Relaxed structures: C2/c SrSiO3(100) on Ibam Ba2ZnSb2(010)

2 cells of SrSiO3(100) on 3 of Ba2ZnSb2(010), with [010] along [001]; the film is strained by −0.7% and −2.1% in the plane and +1.2% along its normal. The learned potential PET-MAD placed the film on the substrate, for up to three pairs of terminations. DFT then relaxed up to 6 Å on each side of the interface, with the rest of the substrate held and the rest of the film rigid, and the same atoms of each slab alone.

The interface (48 Ba, 144 O, 48 Sb, 48 Si, 48 Sr and 24 Zn atoms), relaxed in r2SCAN+rVV10:
360
Lattice="6.9684 0 0 0 21.6142 0 0 0 64" pbc="T T F"
Ba 3.49 1.533 6.921
Ba 0.003 5.69 6.92
Ba 3.49 8.738 6.921
Ba 0.003 12.895 6.92
Ba 3.49 15.943 6.921
Ba 0.003 20.099 6.92
Sb 0.005 2.134 7.266
Sb 3.488 5.096 7.266
Sb 0.005 9.339 7.266
Sb 3.488 12.3 7.266
Sb 0.005 16.544 7.266
Sb 3.488 19.505 7.266
Zn 1.747 3.612 8.837
Zn 5.229 3.614 8.838
Zn 1.747 10.817 8.837
Zn 5.229 10.819 8.838
Zn 1.747 18.022 8.837
Zn 5.229 18.024 8.838
Sb 3.49 2.128 10.354
Sb 0.005 5.09 10.356
Sb 3.49 9.333 10.354
Sb 0.005 12.294 10.356
Sb 3.49 16.538 10.354
Sb 0.005 19.499 10.356
Ba 0.007 1.453 10.765
Ba 3.486 5.762 10.768
Ba 0.007 8.658 10.765
Ba 3.486 12.967 10.768
Ba 0.007 15.863 10.765
Ba 3.486 20.171 10.768
Ba 3.484 2.139 13.936
Ba 0 5.066 13.936
Ba 3.484 9.344 13.936
Ba 0 12.271 13.936
Ba 3.484 16.548 13.936
Ba 0 19.475 13.936
Sb 0 1.48 14.31
Sb 3.484 5.725 14.31
Sb 0 8.684 14.31
Sb 3.484 12.93 14.31
Sb 0 15.889 14.31
Sb 3.484 20.135 14.31
Zn 1.742 0 15.875
Zn 5.226 0 15.875
Zn 1.742 7.205 15.875
Zn 5.226 7.205 15.875
Zn 1.742 14.409 15.875
Zn 5.226 14.409 15.875
Sb 3.484 1.48 17.44
Sb 0 5.725 17.44
Sb 3.484 8.684 17.44
Sb 0 12.93 17.44
Sb 3.484 15.889 17.44
Sb 0 20.135 17.44
Ba 0 2.139 17.814
Ba 3.484 5.066 17.814
Ba 0 9.344 17.814
Ba 3.484 12.271 17.814
Ba 0 16.548 17.814
Ba 3.484 19.475 17.814
Ba 3.484 1.464 21.023
Ba 0 5.741 21.023
Ba 3.484 8.668 21.023
Ba 0 12.946 21.023
Ba 3.484 15.873 21.023
Ba 0 20.151 21.023
Sb 0 2.123 21.396
Sb 3.484 5.082 21.396
Sb 0 9.328 21.396
Sb 3.484 12.287 21.396
Sb 0 16.532 21.396
Sb 3.484 19.491 21.396
Zn 1.742 3.602 22.962
Zn 5.226 3.602 22.962
Zn 1.742 10.807 22.962
Zn 5.226 10.807 22.962
Zn 1.742 18.012 22.962
Zn 5.226 18.012 22.962
Sb 3.484 2.123 24.527
Sb 0 5.082 24.527
Sb 3.484 9.328 24.527
Sb 0 12.287 24.527
Sb 3.484 16.532 24.527
Sb 0 19.491 24.527
Ba 0 1.464 24.901
Ba 3.484 5.741 24.901
Ba 0 8.668 24.901
Ba 3.484 12.946 24.901
Ba 0 15.873 24.901
Ba 3.484 20.151 24.901
Ba 6.951 19.398 27.991
Ba 6.883 5.069 28.104
Ba 0.322 12.399 28.099
Ba 3.572 16.382 28.075
Ba 3.455 2.135 28.16
Ba 3.481 9.256 28.345
Sb 0.079 15.914 28.276
Sb 3.838 12.79 28.432
Sb 3.451 20.04 28.424
Sb 6.946 1.419 28.485
Sb 3.364 5.735 28.675
Sb 6.931 8.67 28.723
Zn 5.468 14.38 30.016
Zn 5.213 21.543 29.957
Zn 1.711 21.553 29.961
Zn 1.562 7.12 30.341
Zn 5.138 7.09 30.35
Zn 2.637 13.81 30.486
Sb 6.757 5.243 31.487
Sb 0.287 13.101 31.538
Ba 0.639 16.366 31.531
Sb 6.913 19.829 31.458
Sb 3.479 1.267 31.613
Ba 3.45 19.41 31.697
Sb 4.053 15.764 31.861
Ba 6.845 9.872 31.955
Ba 0.011 1.635 32.217
Ba 3.157 4.856 32.208
Sb 3.495 8.507 32.17
Ba 2.805 12.52 33.716
Sr 6.47 6.901 34.165
Sr 6.308 18.015 34.271
O 0.314 11.206 34.369
O 1.566 16.917 34.426
O 0.116 0.601 34.544
O 1.929 5.814 34.474
O 1.757 14.204 35.414
O 0.456 8.669 35.489
Si 0.776 10.233 35.531
Si 1.347 15.747 35.489
Si 1.473 4.804 35.62
O 0.391 19.608 35.606
Si 0.729 21.192 35.573
O 1.739 3.255 35.665
O 2.423 10.375 35.691
O 6.652 15.744 35.725
O 2.382 21.229 35.747
O 6.764 4.984 35.755
Sr 2.896 7.762 35.867
Sr 6.327 13.16 35.893
Sr 6.299 2.369 36.136
Sr 2.743 18.657 36.125
O 5.032 6.785 36.35
O 4.165 12.202 36.336
O 4.937 17.593 36.362
O 4.256 1.375 36.68
O 0.151 10.844 36.95
Si 3.436 10.902 36.903
O 1.972 16.295 36.947
Si 5.659 16.291 36.947
Si 3.401 0.092 36.972
O 2.067 5.499 37.022
Si 5.746 5.502 36.974
O 0.134 0.089 37.059
O 5.019 4.218 37.542
O 4.157 9.605 37.464
O 4.954 14.997 37.523
O 4.056 20.329 37.485
Sr 2.857 13.976 37.949
Sr 2.899 3.117 37.963
Sr 6.26 8.575 37.999
Sr 6.228 19.445 38.012
O 2.428 11.416 38.139
O 6.729 6.041 38.197
O 6.664 16.823 38.167
O 2.409 0.545 38.252
O 0.39 13.045 38.327
Si 1.419 6.119 38.417
O 1.766 7.678 38.407
Si 0.775 11.494 38.356
Si 1.346 16.879 38.383
O 1.73 18.425 38.43
Si 0.774 0.677 38.466
O 0.425 2.231 38.51
O 0.415 10.478 39.525
O 1.707 15.82 39.512
O 1.741 5.09 39.58
O 0.397 21.228 39.59
Sr 6.296 3.929 39.862
Sr 2.81 9.332 39.862
Sr 6.296 14.736 39.862
Sr 2.81 20.14 39.862
O 3.869 2.79 40.181
O 5.239 8.195 40.184
O 3.869 13.597 40.181
O 5.239 19.003 40.184
O 3.873 0.206 41.297
Si 4.232 1.751 41.326
O 5.233 5.608 41.297
Si 4.875 7.154 41.327
O 3.873 11.013 41.297
Si 4.232 12.558 41.326
O 5.233 16.415 41.297
Si 4.875 17.961 41.327
O 5.883 1.844 41.523
O 3.224 7.245 41.522
O 5.883 12.651 41.523
O 3.224 18.053 41.522
Sr 2.762 4.668 41.742
Sr 6.344 10.072 41.742
Sr 2.762 15.475 41.742
Sr 6.344 20.879 41.742
O 0.64 3.639 42.193
O 1.495 9.038 42.192
O 0.64 14.447 42.193
O 1.495 19.845 42.192
O 3.609 2.346 42.754
Si 6.883 2.349 42.754
O 5.499 7.748 42.755
Si 2.224 7.75 42.754
O 3.609 13.153 42.754
Si 6.883 13.156 42.754
Si 2.224 18.557 42.754
O 5.499 18.555 42.755
O 0.642 1.058 43.315
O 1.498 6.461 43.318
O 0.642 11.866 43.315
O 1.498 17.268 43.318
Sr 2.761 0.026 43.766
Sr 6.344 5.43 43.766
Sr 2.761 10.833 43.766
Sr 6.344 16.237 43.766
O 5.883 2.853 43.986
O 3.224 8.258 43.985
O 5.883 13.66 43.986
O 3.224 19.065 43.985
Si 4.232 2.945 44.181
O 3.873 4.49 44.207
Si 4.875 8.348 44.181
O 5.235 9.893 44.207
Si 4.232 13.752 44.181
O 3.873 15.297 44.207
Si 4.875 19.155 44.181
O 5.235 20.7 44.207
O 3.868 1.907 45.328
O 5.239 7.311 45.328
O 3.868 12.714 45.328
O 5.239 18.118 45.328
Sr 6.294 0.764 45.646
Sr 2.812 6.168 45.646
Sr 6.294 11.571 45.646
Sr 2.812 16.975 45.646
O 0.384 5.029 45.965
O 1.754 10.434 45.968
O 0.384 15.836 45.965
O 1.754 21.241 45.968
O 0.389 2.444 47.081
Si 0.747 3.99 47.11
O 1.748 7.847 47.081
Si 1.391 9.393 47.111
O 0.389 13.252 47.081
Si 0.747 14.797 47.11
O 1.748 18.654 47.081
Si 1.391 20.2 47.111
O 2.398 4.082 47.307
O 6.708 9.484 47.306
O 2.398 14.89 47.307
O 6.708 20.291 47.306
Sr 2.86 1.503 47.526
Sr 6.246 6.907 47.526
Sr 2.86 12.31 47.526
Sr 6.246 17.714 47.526
O 4.979 0.47 47.976
O 4.125 5.878 47.977
O 4.979 11.277 47.976
O 4.125 16.685 47.977
O 0.125 4.585 48.538
Si 3.399 4.587 48.538
O 2.014 9.987 48.539
Si 5.708 9.989 48.538
O 0.125 15.392 48.538
Si 3.399 15.394 48.538
O 2.014 20.794 48.539
Si 5.708 20.796 48.538
O 4.126 3.297 49.099
O 4.982 8.7 49.102
O 4.126 14.104 49.099
O 4.982 19.507 49.102
Sr 6.245 2.264 49.55
Sr 6.245 13.072 49.55
Sr 2.86 7.669 49.55
Sr 2.86 18.476 49.55
O 2.399 5.092 49.77
O 6.709 10.496 49.769
O 2.399 15.899 49.77
O 6.709 21.303 49.769
O 1.75 1.324 49.991
Si 0.748 5.183 49.965
O 0.389 6.729 49.991
Si 1.391 10.586 49.966
O 1.75 12.131 49.991
Si 0.748 15.991 49.965
O 0.389 17.536 49.991
Si 1.391 21.393 49.966
O 0.384 4.146 51.112
O 1.755 9.55 51.112
O 0.384 14.953 51.112
O 1.755 20.357 51.112
Sr 2.81 3.003 51.43
Sr 6.296 8.407 51.43
Sr 2.81 13.81 51.43
Sr 6.296 19.214 51.43
O 5.151 1.881 51.722
O 3.883 7.282 51.723
O 5.151 12.688 51.722
O 3.883 18.089 51.723
O 5.223 10.101 52.829
O 5.223 20.909 52.829
Si 4.849 0.844 52.878
O 3.908 4.702 52.884
Si 4.267 6.252 52.88
Si 4.849 11.652 52.878
O 3.908 15.509 52.884
Si 4.267 17.059 52.88
O 5.912 6.384 53.069
O 5.912 17.191 53.069
O 3.204 0.887 53.171
O 3.204 11.694 53.171
Sr 2.789 9.106 53.266
Sr 2.789 19.913 53.266
Sr 6.397 3.829 53.403
Sr 6.397 14.636 53.403
O 0.616 8.215 53.778
O 0.616 19.022 53.778
O 1.509 2.704 53.855
O 1.509 13.511 53.855
O 5.525 1.416 54.281
O 3.67 6.909 54.281
Si 6.924 6.855 54.327
O 5.525 12.223 54.281
O 3.67 17.716 54.281
Si 6.924 17.662 54.327
Si 2.251 1.438 54.418
Si 2.251 12.245 54.418
O 0.814 5.585 54.658
O 0.814 16.392 54.658
O 1.571 0.143 55.088
Sr 6.331 9.916 55.125
O 1.571 10.95 55.088
Sr 6.331 20.723 55.125
Sr 2.854 4.661 55.401
Sr 2.854 15.468 55.401
O 3.272 1.952 55.648
O 5.934 7.358 55.568
O 3.272 12.759 55.648
O 5.934 18.166 55.568
Si 4.976 2.045 55.742
O 5.311 3.574 55.736
O 3.996 9.034 55.742
Si 4.976 12.852 55.742
O 5.311 14.381 55.736
O 3.996 19.841 55.742
Si 4.278 7.428 55.766
Si 4.278 18.235 55.766
O 5.301 0.881 56.804
O 3.613 6.521 56.844
O 5.301 11.688 56.804
O 3.613 17.328 56.844
Sr 3.123 10.673 57.027
Sr 3.123 21.48 57.027

The strained slab of C2/c SrSiO3(100) alone (144 O, 48 Si and 48 Sr atoms), relaxed in r2SCAN+rVV10:
240
Lattice="6.9684 0 0 0 21.6142 0 0 0 35.84" pbc="T T F"
Sr 6.618 7.064 6.545
Sr 6.617 17.871 6.545
O 0.153 0.421 6.719
O 0.154 11.228 6.719
O 1.817 6.044 6.759
O 1.816 16.851 6.759
O 1.831 3.354 7.832
Si 1.499 4.886 7.829
O 0.532 8.71 7.828
Si 0.812 10.316 7.801
O 1.83 14.161 7.832
Si 1.498 15.693 7.829
O 0.531 19.517 7.828
Si 0.812 21.124 7.801
O 6.768 4.984 7.935
O 6.768 15.791 7.936
O 2.466 10.389 8.003
O 2.466 21.196 8.003
Sr 6.378 2.283 8.192
Sr 6.378 13.09 8.192
O 5.067 6.795 8.484
Sr 2.859 7.822 8.453
O 5.066 17.602 8.484
Sr 2.859 18.629 8.453
O 4.322 1.359 8.914
O 4.322 12.167 8.915
Si 3.462 0.085 9.24
Si 5.745 5.499 9.156
Si 3.462 10.892 9.24
Si 5.744 16.306 9.157
O 0.203 0.029 9.282
O 2.053 5.515 9.286
O 0.203 10.836 9.282
O 2.053 16.322 9.286
O 5.002 4.234 9.726
O 5.001 15.042 9.728
O 4.118 9.527 9.788
O 4.118 20.334 9.788
Sr 2.928 3.11 10.179
Sr 2.928 13.917 10.179
Sr 6.289 8.639 10.304
Sr 6.289 19.447 10.304
O 6.703 6.054 10.396
O 6.703 16.862 10.397
O 2.445 0.558 10.492
O 2.445 11.365 10.492
Si 0.801 0.683 10.684
O 0.437 2.236 10.677
Si 1.377 6.09 10.69
O 1.758 7.642 10.732
Si 0.8 11.49 10.684
O 0.436 13.042 10.677
Si 1.377 16.897 10.69
O 1.758 18.449 10.733
O 1.684 5.052 11.844
O 0.414 10.458 11.837
O 1.684 15.859 11.844
O 0.414 21.265 11.838
Sr 6.312 3.932 12.135
Sr 2.826 9.335 12.136
Sr 6.312 14.739 12.135
Sr 2.826 20.143 12.136
O 3.884 2.793 12.455
O 5.254 8.199 12.458
O 3.884 13.6 12.455
O 5.254 19.006 12.458
O 3.889 0.209 13.57
Si 4.247 1.754 13.6
O 5.248 5.611 13.571
Si 4.891 7.157 13.601
O 3.889 11.016 13.57
Si 4.247 12.561 13.6
O 5.248 16.419 13.571
Si 4.891 17.964 13.601
O 5.898 1.847 13.796
O 3.24 7.249 13.796
O 5.898 12.654 13.796
O 3.24 18.056 13.796
Sr 2.778 4.671 14.016
Sr 6.36 10.075 14.016
Sr 2.778 15.478 14.016
Sr 6.36 20.882 14.016
O 0.656 3.643 14.467
O 1.51 9.041 14.466
O 0.656 14.45 14.467
O 1.51 19.848 14.466
O 3.625 2.349 15.028
Si 6.899 2.352 15.028
Si 2.24 7.753 15.028
O 5.514 7.752 15.029
O 3.625 13.156 15.028
Si 6.899 13.159 15.028
Si 2.24 18.561 15.028
O 5.514 18.559 15.029
O 0.658 1.062 15.589
O 1.514 6.464 15.591
O 0.658 11.869 15.589
O 1.514 17.271 15.591
Sr 2.777 0.029 16.04
Sr 6.36 5.433 16.04
Sr 2.777 10.836 16.04
Sr 6.36 16.24 16.04
O 5.899 2.856 16.26
O 3.24 8.261 16.259
O 5.899 13.664 16.26
O 3.24 19.068 16.259
Si 4.248 2.948 16.455
O 3.889 4.493 16.481
Si 4.891 8.351 16.455
O 5.25 9.896 16.481
Si 4.248 13.755 16.455
O 3.889 15.3 16.481
Si 4.891 19.158 16.455
O 5.25 20.703 16.481
O 3.884 1.91 17.601
O 5.255 7.314 17.602
O 3.884 12.718 17.601
O 5.255 18.121 17.602
Sr 6.31 0.767 17.92
Sr 2.828 6.171 17.919
Sr 6.31 11.574 17.92
Sr 2.828 16.978 17.919
O 0.4 5.032 18.239
O 1.77 10.437 18.242
O 0.4 15.839 18.239
O 1.77 21.244 18.242
O 0.405 2.447 19.354
Si 0.763 3.993 19.384
O 1.764 7.85 19.355
Si 1.406 9.396 19.385
O 0.405 13.255 19.354
Si 0.763 14.8 19.384
O 1.764 18.657 19.355
Si 1.406 20.203 19.385
O 2.414 4.085 19.581
O 6.724 9.487 19.58
O 2.414 14.893 19.581
O 6.724 20.294 19.58
Sr 2.876 1.506 19.8
Sr 6.262 6.91 19.8
Sr 2.876 12.314 19.8
Sr 6.262 17.717 19.8
O 4.995 0.473 20.25
O 4.995 11.28 20.25
O 4.14 5.881 20.251
O 4.14 16.688 20.251
O 0.141 4.588 20.812
Si 3.414 4.59 20.812
O 2.03 9.99 20.813
Si 5.724 9.992 20.812
O 0.141 15.395 20.812
Si 3.414 15.397 20.812
O 2.03 20.797 20.813
Si 5.724 20.799 20.812
O 4.142 3.3 21.373
O 4.998 8.703 21.375
O 4.142 14.107 21.373
O 4.998 19.51 21.375
Sr 6.261 2.268 21.823
Sr 2.876 7.672 21.824
Sr 6.261 13.075 21.823
Sr 2.876 18.479 21.824
O 2.415 5.095 22.044
O 6.724 10.499 22.043
O 2.415 15.902 22.044
O 6.724 21.306 22.043
Si 0.764 5.186 22.239
Si 1.407 10.589 22.239
Si 0.764 15.994 22.239
Si 1.407 21.396 22.239
O 1.766 1.327 22.265
O 0.404 6.732 22.265
O 1.766 12.134 22.265
O 0.404 17.539 22.265
O 0.4 4.149 23.385
O 1.771 9.553 23.386
O 0.4 14.956 23.385
O 1.771 20.36 23.386
Sr 2.826 3.006 23.704
Sr 6.312 8.41 23.703
Sr 2.826 13.813 23.704
Sr 6.312 19.217 23.703
O 5.167 1.884 23.996
O 3.899 7.285 23.997
O 5.167 12.691 23.996
O 3.899 18.093 23.997
O 5.238 10.104 25.103
O 5.238 20.912 25.103
Si 4.864 0.848 25.152
O 3.923 4.705 25.158
Si 4.282 6.256 25.154
Si 4.864 11.655 25.152
O 3.923 15.512 25.158
Si 4.282 17.063 25.154
O 5.927 6.387 25.343
O 5.927 17.194 25.343
O 3.22 0.89 25.445
O 3.22 11.697 25.445
Sr 2.805 9.109 25.539
Sr 2.805 19.916 25.539
Sr 6.413 3.833 25.677
Sr 6.413 14.64 25.677
O 1.525 2.707 26.129
O 0.631 8.218 26.051
O 1.525 13.514 26.129
O 0.631 19.026 26.051
O 5.541 1.419 26.555
O 3.685 6.912 26.555
Si 6.94 6.858 26.601
O 5.541 12.226 26.555
O 3.685 17.719 26.555
Si 6.94 17.666 26.601
Si 2.267 1.441 26.692
Si 2.267 12.248 26.692
O 0.83 5.588 26.931
O 0.83 16.396 26.931
O 1.587 0.146 27.362
Sr 6.346 9.919 27.398
O 1.587 10.953 27.362
Sr 6.346 20.727 27.398
Sr 2.87 4.664 27.675
Sr 2.87 15.471 27.675
O 5.95 7.362 27.841
O 5.95 18.169 27.841
O 3.288 1.955 27.921
O 3.288 12.762 27.921
Si 4.991 2.048 28.016
O 5.327 3.577 28.009
Si 4.294 7.431 28.04
O 4.011 9.037 28.015
Si 4.991 12.855 28.016
O 5.327 14.384 28.009
Si 4.294 18.238 28.04
O 4.011 19.844 28.015
O 5.316 0.884 29.078
O 3.628 6.524 29.118
O 5.316 11.691 29.078
O 3.628 17.331 29.118
Sr 3.138 10.676 29.301
Sr 3.138 21.483 29.301
